Relaxed point defects in ZrC (Fm-3m)

Each is one defect in a periodic cell, named by the atoms that it adds and removes. Nearby atoms may have rearranged, and its site needn't be the most stable one. Unless it was free, the lattice is the bulk crystal's, which may come from another functional.

One C vacancy (C26Zr27), relaxed in r2SCAN:
53
Lattice="7.0672 0 -7.0672 -7.0672 -7.0672 0 0 7.0672 -7.0672" pbc="T T T"
Zr 0.003 0.003 -14.131
Zr 4.708 4.708 -14.131
C 0.01 0.01 -11.779
C 4.702 4.702 -11.779
C 0.003 -2.358 -9.426
C -2.358 0.003 -9.426
Zr 0.003 0.003 -9.426
C 2.356 0.01 -9.432
Zr 4.708 0.003 -9.426
C 0.01 2.356 -9.432
C 4.702 2.356 -9.432
Zr 0.003 4.708 -9.426
C 2.356 4.702 -9.432
Zr 4.708 4.708 -9.426
Zr 2.356 2.356 -9.333
C 0.01 -4.711 -7.058
C -2.358 -2.358 -7.065
Zr 0.003 -2.359 -7.064
C 2.356 -2.365 -7.058
C -4.711 0.01 -7.058
Zr -2.359 0.003 -7.064
C 0.003 0.003 -7.065
Zr 2.356 0 -7.068
C 4.709 0.003 -7.065
C -2.365 2.356 -7.058
Zr 0 2.356 -7.068
C 2.356 2.356 -7.09
Zr 4.712 2.356 -7.068
C 0.003 4.709 -7.065
Zr 2.356 4.712 -7.068
C -2.332 -4.711 -4.711
Zr -0.09 -4.711 -4.711
Zr -2.355 -2.355 -4.711
C 0.01 -2.365 -4.711
C -4.711 -2.332 -4.711
Zr 2.356 -2.265 -4.711
Zr -4.711 -0.09 -4.711
C -2.365 0.01 -4.711
Zr 0 0 -4.711
C 2.356 -0.023 -4.711
Zr 4.712 0 -4.711
Zr -2.265 2.356 -4.711
C -0.023 2.356 -4.711
Zr 2.356 2.356 -4.711
Zr 0 4.712 -4.711
Zr -2.355 -4.711 -2.355
Zr -4.711 -2.355 -2.355
C -2.358 -2.358 -2.358
C 0.003 0.003 -2.358
Zr 2.356 0 -2.355
Zr 0 2.356 -2.355
C -4.711 -4.711 -2.332
Zr -4.711 -4.711 -0.09
